Relaxed surfaces of CuTeGeAs (Pmn21)

Miller indices refer to the conventional cell with roughly a = 4.1 Å, b = 8.2 Å, c = 5.8 Å. A slab's termination, or an adsorbate's site, needn't be the most stable one. Unless it was free, the lattice is the bulk crystal's, which may come from another functional.

A (010) slab (4 As, 4 Cu, 4 Ge and 4 Te atoms), relaxed in r2SCAN:
16
Lattice="4.1118 0 0 0 5.762 0 0 0 28.6747" pbc="T T F"
Te 2.056 0.864 7.007
Cu 0 5.367 7.682
As 0 3.576 9.132
Ge 2.056 2.103 9.277
Ge 0 4.998 11.15
As 2.056 0.7 11.321
Cu 2.056 2.104 13.198
Te 0 3.573 13.34
Te 2.056 0.692 15.335
Cu 0 4.985 15.476
As 0 3.581 17.353
Ge 2.056 2.117 17.525
Ge 0 4.984 19.397
As 2.056 0.695 19.542
Cu 2.056 2.486 20.993
Te 0 3.745 21.667

A (010) slab with H added as an adsorbate (8 As, 8 Cu, 8 Ge, 1 H and 8 Te atoms), relaxed in r2SCAN with the first 16 atoms held:
33
Lattice="4.1118 5.762 0 -4.1118 5.762 0 0 0 28.6747" pbc="T T F"
Te -2.056 6.626 5.757
Te 2.056 6.626 5.757
Cu 0 5.367 6.432
Cu 0 11.129 6.432
As 0 3.576 7.882
As 0 9.338 7.882
Ge -2.056 7.865 8.027
Ge 2.056 7.865 8.027
Ge 0 4.998 9.9
Ge 0 10.76 9.9
As -2.056 6.462 10.071
As 2.056 6.462 10.071
Cu -2.056 7.866 11.948
Cu 2.056 7.866 11.948
Te 0 3.573 12.09
Te 0 9.335 12.09
Te -2.059 6.475 14.091
Te 2.059 6.475 14.091
Cu 0 4.998 14.228
Cu 0 10.751 14.216
As 0 9.35 16.098
As 0 3.678 16.178
Ge -2.086 7.918 16.293
Ge 2.086 7.918 16.293
Ge 0 10.828 18.094
As -2.015 6.448 18.266
As 2.015 6.448 18.266
Ge 0 4.761 18.487
Cu -2.13 8.086 19.959
Cu 2.13 8.086 19.959
Te 0 9.428 20.273
Te 0 2.149 21.509
H 0 3.727 22.046

A (010) slab with H added as an adsorbate (8 As, 8 Cu, 8 Ge, 1 H and 8 Te atoms), relaxed in r2SCAN with the first 16 atoms held:
33
Lattice="4.1118 5.762 0 -4.1118 5.762 0 0 0 28.6747" pbc="T T F"
Te -2.056 6.626 5.757
Te 2.056 6.626 5.757
Cu 0 5.367 6.432
Cu 0 11.129 6.432
As 0 3.576 7.882
As 0 9.338 7.882
Ge -2.056 7.865 8.027
Ge 2.056 7.865 8.027
Ge 0 4.998 9.9
Ge 0 10.76 9.9
As -2.056 6.462 10.071
As 2.056 6.462 10.071
Cu -2.056 7.866 11.948
Cu 2.056 7.866 11.948
Te 0 3.573 12.09
Te 0 9.335 12.09
Te -2.056 6.425 14.068
Cu 0.074 5.036 14.187
Te 2.056 6.597 14.15
Cu -0.074 10.798 14.187
As 0.07 3.6 16.055
As -0.07 9.362 16.055
Ge -2.056 7.878 16.25
Ge 2.056 8.141 16.627
H -2.056 3.434 17.958
Ge 0.055 4.98 18.114
Ge -0.055 10.742 18.114
As -2.056 6.428 18.256
As 2.056 6.418 18.376
Cu 2.056 8.463 19.541
Cu -2.056 8.223 19.711
Te 0.028 3.76 20.402
Te -0.028 9.522 20.402

A (010) slab (8 As, 8 Cu, 8 Ge and 8 Te atoms), relaxed in r2SCAN with the first 16 atoms held:
32
Lattice="4.1118 5.762 0 -4.1118 5.762 0 0 0 28.6747" pbc="T T F"
Te -2.056 6.626 5.757
Te 2.056 6.626 5.757
Cu 0 5.367 6.432
Cu 0 11.129 6.432
As 0 3.576 7.882
As 0 9.338 7.882
Ge -2.056 7.865 8.027
Ge 2.056 7.865 8.027
Ge 0 4.998 9.9
Ge 0 10.76 9.9
As -2.056 6.462 10.071
As 2.056 6.462 10.071
Cu -2.056 7.866 11.948
Cu 2.056 7.866 11.948
Te 0 3.573 12.09
Te 0 9.335 12.09
Te -2.055 6.471 14.092
Te 2.055 6.471 14.092
Cu 0 4.988 14.234
Cu 0 10.757 14.207
As 0 9.355 16.091
As 0 3.677 16.191
Ge -2.092 7.919 16.283
Ge 2.092 7.919 16.283
Ge 0 10.814 18.094
As -1.999 6.407 18.237
As 1.999 6.407 18.237
Ge 0 4.699 18.534
Cu -2.144 7.987 19.972
Cu 2.144 7.987 19.972
Te 0 9.338 20.235
Te 0 1.79 21.342
